Relaxed structures from a DFT study of atomic Cl on the stepped Ir(211) surface; 1.4 Cl atoms/nm²

They can include metastable forms, forms that only their symmetry keeps from distorting, and reference structures, such as a clean host or a free molecule. Many lattices were held, and may come from another functional. Learned potentials proposed many of the starting structures, and made any amorphous part.

A slab (1 Cl and 56 Ir atoms), relaxed in rev-vdW-DF2 with the first 16 atoms held:
57
Lattice="8.6346 0 0 -1.7269 8.4602 0 0 0 23.7" pbc="T T F"
Ir 4.317 1.762 5.5
Ir 6.044 3.878 5.5
Ir -0.864 5.993 5.5
Ir 0.864 8.108 5.5
Ir 6.908 1.41 6.288
Ir 0 3.525 6.288
Ir 1.727 5.64 6.288
Ir 3.454 7.755 6.288
Ir 0.864 1.058 7.076
Ir 2.59 3.173 7.076
Ir 4.317 5.288 7.076
Ir 6.044 7.403 7.076
Ir 3.454 0.705 7.865
Ir 5.181 2.82 7.865
Ir 6.908 4.935 7.865
Ir 0 7.05 7.865
Ir 6.067 0.341 8.625
Ir 7.791 2.451 8.626
Ir 0.879 4.563 8.625
Ir 2.611 6.681 8.618
Ir 1.736 2.107 9.433
Ir 3.465 4.22 9.432
Ir 5.194 6.336 9.432
Ir -1.717 8.452 9.433
Ir 4.326 1.755 10.204
Ir 6.053 3.87 10.203
Ir -0.855 5.986 10.204
Ir 0.87 8.103 10.204
Ir 6.913 1.404 10.989
Ir 0.007 3.521 10.988
Ir 1.739 5.643 10.964
Ir 3.454 7.743 10.965
Ir 0.868 1.054 11.789
Ir 2.593 3.177 11.789
Ir 4.318 5.287 11.79
Ir 6.041 7.399 11.79
Ir 3.451 0.708 12.54
Ir 5.176 2.824 12.542
Ir 6.903 4.938 12.542
Ir -0.004 7.052 12.54
Ir 6.082 0.346 13.348
Ir 7.795 2.448 13.334
Ir 0.878 4.547 13.348
Ir 2.614 6.679 13.327
Ir 1.751 2.1 14.186
Ir 3.471 4.214 14.204
Ir 5.199 6.331 14.204
Ir -1.707 8.439 14.186
Ir 4.322 1.758 14.855
Ir 6.03 3.89 14.852
Ir -0.858 5.99 14.855
Ir 0.86 8.111 14.856
Ir 6.839 1.409 15.614
Ir -0.012 3.593 15.614
Ir 1.684 5.705 15.573
Ir 3.383 7.785 15.573
Cl 7.989 2.29 17.5

A slab (1 Cl and 56 Ir atoms), relaxed in rev-vdW-DF2 with the first 16 atoms held:
57
Lattice="8.6346 0 0 -1.7269 8.4602 0 0 0 23.7" pbc="T T F"
Ir 4.317 1.762 5.5
Ir 6.044 3.878 5.5
Ir -0.864 5.993 5.5
Ir 0.864 8.108 5.5
Ir 6.908 1.41 6.288
Ir 0 3.525 6.288
Ir 1.727 5.64 6.288
Ir 3.454 7.755 6.288
Ir 0.864 1.058 7.076
Ir 2.59 3.173 7.076
Ir 4.317 5.288 7.076
Ir 6.044 7.403 7.076
Ir 3.454 0.705 7.865
Ir 5.181 2.82 7.865
Ir 6.908 4.935 7.865
Ir 0 7.05 7.865
Ir 6.063 0.342 8.615
Ir 7.789 2.453 8.615
Ir 0.886 4.567 8.628
Ir 2.608 6.68 8.627
Ir 1.731 2.105 9.422
Ir 3.467 4.219 9.44
Ir 5.191 6.333 9.423
Ir 6.904 8.452 9.421
Ir 4.321 1.763 10.207
Ir 6.049 3.873 10.207
Ir -0.856 5.989 10.202
Ir 0.869 8.104 10.211
Ir 6.915 1.412 10.982
Ir 0.003 3.52 10.977
Ir 1.746 5.63 10.986
Ir 3.467 7.754 10.965
Ir 0.863 1.061 11.774
Ir 2.598 3.169 11.814
Ir 4.322 5.276 11.823
Ir 6.058 7.389 11.767
Ir 3.445 0.724 12.544
Ir -0.001 7.046 12.545
Ir 5.145 2.846 12.567
Ir 6.882 4.929 12.579
Ir 6.081 0.339 13.29
Ir 7.762 2.471 13.33
Ir 0.889 4.567 13.289
Ir 2.645 6.658 13.317
Ir 1.742 2.11 14.177
Ir 5.224 6.381 14.16
Ir -1.693 8.452 14.187
Ir 4.299 1.75 14.875
Ir 6.046 3.908 14.924
Ir -0.827 5.996 14.872
Ir 0.868 8.083 14.859
Ir 1.761 5.653 15.504
Ir 3.4 7.814 15.528
Ir 6.851 1.442 15.555
Ir 0.037 3.526 15.582
Ir 2.695 3.458 16.072
Cl 4.769 4.156 17.005

A slab (1 Cl and 56 Ir atoms), relaxed in rev-vdW-DF2 with the first 16 atoms held:
57
Lattice="8.6346 0 0 -1.7269 8.4602 0 0 0 23.7" pbc="T T F"
Ir 4.317 1.762 5.5
Ir 6.044 3.878 5.5
Ir -0.864 5.993 5.5
Ir 0.864 8.108 5.5
Ir 6.908 1.41 6.288
Ir 0 3.525 6.288
Ir 1.727 5.64 6.288
Ir 3.454 7.755 6.288
Ir 0.864 1.058 7.076
Ir 2.59 3.173 7.076
Ir 4.317 5.288 7.076
Ir 6.044 7.403 7.076
Ir 3.454 0.705 7.865
Ir 5.181 2.82 7.865
Ir 6.908 4.935 7.865
Ir 0 7.05 7.865
Ir 6.061 0.334 8.618
Ir 7.788 2.455 8.627
Ir 0.879 4.568 8.627
Ir 2.612 6.685 8.618
Ir 1.731 2.112 9.423
Ir 3.474 4.234 9.411
Ir 5.192 6.336 9.433
Ir 6.909 8.441 9.412
Ir 4.331 1.759 10.199
Ir 6.049 3.872 10.212
Ir -0.857 5.989 10.212
Ir 0.869 8.095 10.199
Ir 6.907 1.401 10.972
Ir 0.004 3.521 10.998
Ir 1.735 5.642 10.971
Ir 3.454 7.755 10.992
Ir 0.808 1.009 11.729
Ir 2.627 3.237 11.727
Ir 4.332 5.287 11.793
Ir 6.049 7.389 11.793
Ir 3.505 0.663 12.557
Ir 5.16 2.816 12.581
Ir 6.905 4.936 12.56
Ir -0.002 7.071 12.581
Ir 6.063 0.333 13.344
Ir 7.74 2.451 13.323
Ir 0.872 4.615 13.323
Ir 2.613 6.683 13.344
Cl 1.894 1.99 13.684
Ir 5.209 6.322 14.212
Ir 3.526 4.275 14.267
Ir 6.879 8.382 14.27
Ir 6.093 3.865 14.903
Ir -0.843 5.945 14.902
Ir 4.458 1.808 15.062
Ir 0.845 7.956 15.058
Ir 6.939 1.426 15.602
Ir 0.043 3.487 15.577
Ir 1.717 5.602 15.601
Ir 3.424 7.777 15.601
Ir 2.021 1.861 15.953

A slab (1 Cl and 56 Ir atoms), relaxed in rev-vdW-DF2 with the first 16 atoms held:
57
Lattice="8.6346 0 0 -1.7269 8.4602 0 0 0 23.7" pbc="T T F"
Ir 4.317 1.762 5.5
Ir 6.044 3.878 5.5
Ir -0.864 5.993 5.5
Ir 0.864 8.108 5.5
Ir 6.908 1.41 6.288
Ir 0 3.525 6.288
Ir 1.727 5.64 6.288
Ir 3.454 7.755 6.288
Ir 0.864 1.058 7.076
Ir 2.59 3.173 7.076
Ir 4.317 5.288 7.076
Ir 6.044 7.403 7.076
Ir 3.454 0.705 7.865
Ir 5.181 2.82 7.865
Ir 6.908 4.935 7.865
Ir 0 7.05 7.865
Ir 6.056 0.346 8.647
Ir 7.803 2.44 8.639
Ir 0.897 4.557 8.639
Ir 2.599 6.688 8.647
Ir 1.722 2.119 9.429
Ir 3.469 4.244 9.44
Ir 5.246 6.292 9.356
Ir 6.896 8.443 9.441
Ir 4.281 1.805 10.204
Ir 6.066 3.848 10.189
Ir -0.83 5.978 10.189
Ir 0.814 8.135 10.204
Ir 6.911 1.406 10.995
Ir 0.032 3.499 11.024
Ir 1.732 5.637 10.995
Ir 3.324 7.861 11.028
Cl 5.05 6.453 11.632
Ir 0.766 0.986 11.817
Ir 2.641 3.281 11.815
Ir 5.173 2.795 12.502
Ir 0.023 7.062 12.502
Ir 3.341 0.798 12.591
Ir 6.982 4.875 12.602
Ir 4.229 5.01 13.308
Ir 6.299 7.545 13.309
Ir 5.927 0.467 13.363
Ir 7.788 2.443 13.364
Ir 0.893 4.571 13.364
Ir 2.455 6.79 13.363
Ir 1.67 2.16 14.363
Ir 4.241 1.745 14.922
Ir 0.865 8.186 14.923
Ir 5.981 3.874 14.962
Ir -0.872 6.055 14.964
Ir 0.158 0.158 15.357
Ir 3.33 4.043 15.355
Ir 5.218 6.314 15.387
Ir -0.128 3.629 15.632
Ir 6.764 1.516 15.698
Ir 1.594 5.759 15.698
Ir 3.348 7.841 15.701

A slab (1 Cl and 56 Ir atoms), relaxed in rev-vdW-DF2 with the first 16 atoms held:
57
Lattice="8.6346 0 0 -1.7269 8.4602 0 0 0 23.7" pbc="T T F"
Ir 4.317 1.762 5.5
Ir 6.044 3.878 5.5
Ir -0.864 5.993 5.5
Ir 0.864 8.108 5.5
Ir 6.908 1.41 6.288
Ir 0 3.525 6.288
Ir 1.727 5.64 6.288
Ir 3.454 7.755 6.288
Ir 0.864 1.058 7.076
Ir 2.59 3.173 7.076
Ir 4.317 5.288 7.076
Ir 6.044 7.403 7.076
Ir 3.454 0.705 7.865
Ir 5.181 2.82 7.865
Ir 6.908 4.935 7.865
Ir 0 7.05 7.865
Ir 6.066 0.337 8.625
Ir 7.799 2.453 8.624
Ir 0.883 4.562 8.632
Ir 2.604 6.678 8.624
Ir 1.741 2.105 9.438
Ir 3.466 4.214 9.427
Ir 5.197 6.332 9.422
Ir -1.712 8.445 9.433
Ir 4.317 1.763 10.21
Ir 6.043 3.874 10.203
Ir -0.861 5.985 10.202
Ir 0.873 8.103 10.216
Ir 3.495 7.821 10.942
Ir 6.934 1.403 10.959
Ir -0.007 3.5 10.989
Ir 1.664 5.58 10.953
Ir 0.872 1.051 11.79
Ir 2.595 3.178 11.822
Ir 4.388 5.222 11.808
Ir 6.035 7.392 11.797
Ir 5.211 2.807 12.537
Ir 3.432 0.736 12.578
Ir 6.932 4.943 12.568
Ir -0.036 7.054 12.582
Cl 2.744 6.581 12.822
Ir 6.108 0.369 13.342
Ir 7.817 2.442 13.328
Ir 0.843 4.533 13.435
Ir 1.755 2.09 14.23
Ir 3.519 4.116 14.242
Ir -1.695 8.444 14.194
Ir 5.238 6.332 14.297
Ir 4.343 1.716 14.883
Ir 6.064 3.86 14.871
Ir -0.937 6.06 14.903
Ir 0.918 8.05 14.866
Ir 6.865 1.448 15.613
Ir 2.213 5.769 15.569
Ir 3.489 7.877 15.606
Ir -0.015 3.31 15.687
Ir 0.263 5.375 16.924

A slab (1 Cl and 56 Ir atoms), relaxed in rev-vdW-DF2 with the first 16 atoms held:
57
Lattice="8.6346 0 0 -1.7269 8.4602 0 0 0 23.7" pbc="T T F"
Ir 4.317 1.762 5.5
Ir 6.044 3.878 5.5
Ir -0.864 5.993 5.5
Ir 0.864 8.108 5.5
Ir 6.908 1.41 6.288
Ir 0 3.525 6.288
Ir 1.727 5.64 6.288
Ir 3.454 7.755 6.288
Ir 0.864 1.058 7.076
Ir 2.59 3.173 7.076
Ir 4.317 5.288 7.076
Ir 6.044 7.403 7.076
Ir 3.454 0.705 7.865
Ir 5.181 2.82 7.865
Ir 6.908 4.935 7.865
Ir 0 7.05 7.865
Ir 6.058 0.331 8.627
Ir 7.789 2.449 8.623
Ir 0.885 4.569 8.623
Ir 2.614 6.69 8.627
Ir 1.743 2.102 9.434
Ir 3.473 4.228 9.413
Ir 5.196 6.333 9.431
Ir -1.721 8.442 9.414
Ir 4.335 1.758 10.213
Ir 6.049 3.868 10.202
Ir -0.853 5.991 10.203
Ir 0.871 8.092 10.215
Ir 6.887 1.382 10.973
Ir -0.003 3.526 10.965
Ir 1.749 5.666 10.973
Ir 3.453 7.754 10.992
Ir 0.827 1.045 11.74
Ir 2.592 3.215 11.738
Ir 4.329 5.276 11.79
Ir 6.059 7.392 11.79
Ir 5.198 2.824 12.557
Ir 6.903 4.934 12.564
Ir -0.001 7.034 12.557
Cl 3.338 0.837 13.199
Ir 7.762 2.449 13.292
Ir 0.879 4.596 13.292
Ir 6.114 0.302 13.37
Ir 2.652 6.641 13.37
Ir 1.609 2.211 14
Ir 3.519 4.194 14.189
Ir 5.218 6.314 14.211
Ir -1.678 8.405 14.185
Ir 6.117 3.867 14.912
Ir -0.836 5.933 14.908
Ir 4.594 1.846 15.194
Ir 0.839 7.835 15.173
Ir 7.035 1.429 15.629
Ir 0.084 3.463 15.627
Ir 1.732 5.525 15.625
Ir 3.462 7.748 15.615
Ir 2.34 1.626 16.234

A slab (1 Cl and 56 Ir atoms), relaxed in rev-vdW-DF2 with the first 16 atoms held:
57
Lattice="8.6346 0 0 -1.7269 8.4602 0 0 0 23.7" pbc="T T F"
Ir 4.317 1.762 5.5
Ir 6.044 3.878 5.5
Ir -0.864 5.993 5.5
Ir 0.864 8.108 5.5
Ir 6.908 1.41 6.288
Ir 0 3.525 6.288
Ir 1.727 5.64 6.288
Ir 3.454 7.755 6.288
Ir 0.864 1.058 7.076
Ir 2.59 3.173 7.076
Ir 4.317 5.288 7.076
Ir 6.044 7.403 7.076
Ir 3.454 0.705 7.865
Ir 5.181 2.82 7.865
Ir 6.908 4.935 7.865
Ir 0 7.05 7.865
Ir 6.063 0.336 8.625
Ir 7.789 2.45 8.62
Ir 0.884 4.568 8.62
Ir 2.611 6.683 8.625
Ir 1.737 2.107 9.432
Ir 3.466 4.223 9.434
Ir 5.193 6.336 9.433
Ir -1.716 8.45 9.434
Ir 4.327 1.759 10.206
Ir 6.056 3.874 10.202
Ir -0.858 5.982 10.201
Ir 0.87 8.099 10.207
Ir 6.915 1.405 10.978
Ir 0.01 3.517 10.978
Ir 1.733 5.634 10.978
Ir 3.464 7.747 10.981
Ir 0.869 1.055 11.789
Ir 2.594 3.168 11.789
Ir 4.325 5.281 11.791
Ir 6.052 7.396 11.792
Ir 6.905 4.937 12.53
Ir 3.449 0.709 12.551
Ir 5.162 2.811 12.572
Ir 0.005 7.07 12.573
Ir 6.067 0.332 13.326
Ir 7.79 2.449 13.315
Ir 0.886 4.567 13.315
Ir 2.615 6.68 13.326
Ir 1.727 2.116 14.174
Ir 3.466 4.226 14.202
Ir 5.183 6.344 14.223
Ir -1.721 8.449 14.203
Ir 4.344 1.804 14.873
Ir 6.051 3.898 14.859
Ir -0.882 5.982 14.859
Ir 0.829 8.074 14.873
Ir 6.913 1.477 15.57
Ir -0.054 3.569 15.571
Ir 1.661 5.621 15.57
Ir 3.466 7.745 15.584
Cl 3.637 0.55 16.998

A slab (1 Cl and 56 Ir atoms), relaxed in rev-vdW-DF2 with the first 16 atoms held:
57
Lattice="8.6346 0 0 -1.7269 8.4602 0 0 0 23.7" pbc="T T F"
Ir 4.317 1.762 5.5
Ir 6.044 3.878 5.5
Ir -0.864 5.993 5.5
Ir 0.864 8.108 5.5
Ir 6.908 1.41 6.288
Ir 0 3.525 6.288
Ir 1.727 5.64 6.288
Ir 3.454 7.755 6.288
Ir 0.864 1.058 7.076
Ir 2.59 3.173 7.076
Ir 4.317 5.288 7.076
Ir 6.044 7.403 7.076
Ir 3.454 0.705 7.865
Ir 5.181 2.82 7.865
Ir 6.908 4.935 7.865
Ir 0 7.05 7.865
Ir 6.061 0.338 8.605
Ir 7.787 2.451 8.617
Ir 0.882 4.568 8.627
Ir 2.61 6.685 8.617
Ir 0.003 0.003 9.414
Ir 1.74 2.105 9.431
Ir 3.466 4.219 9.431
Ir 5.179 6.341 9.414
Ir 4.317 1.763 10.209
Ir 6.04 3.872 10.211
Ir -0.859 5.989 10.21
Ir 0.868 8.113 10.21
Ir 6.905 1.4 10.979
Ir 0.006 3.509 10.969
Ir 1.743 5.637 10.969
Ir 3.463 7.76 10.979
Ir 0.882 1.05 11.802
Ir 2.591 3.172 11.814
Ir 4.329 5.27 11.802
Ir 6.048 7.4 11.759
Ir 6.891 4.931 12.549
Ir 0 7.067 12.549
Ir 3.434 0.741 12.586
Ir 5.142 2.832 12.586
Ir 6.042 0.354 13.328
Ir 7.81 2.444 13.263
Ir 0.898 4.554 13.281
Ir 2.621 6.664 13.263
Ir 5.195 6.331 14.17
Ir -1.71 8.448 14.169
Ir 4.405 1.69 14.944
Ir 6.039 3.883 14.905
Ir -0.87 5.997 14.863
Ir 0.857 8.111 14.905
Ir -0.057 3.572 15.469
Ir 1.669 5.685 15.469
Ir 6.978 1.441 15.567
Ir 3.437 7.679 15.567
Ir 1.063 1.449 15.955
Ir 3.974 5.013 15.955
Cl 3.172 2.693 16.774
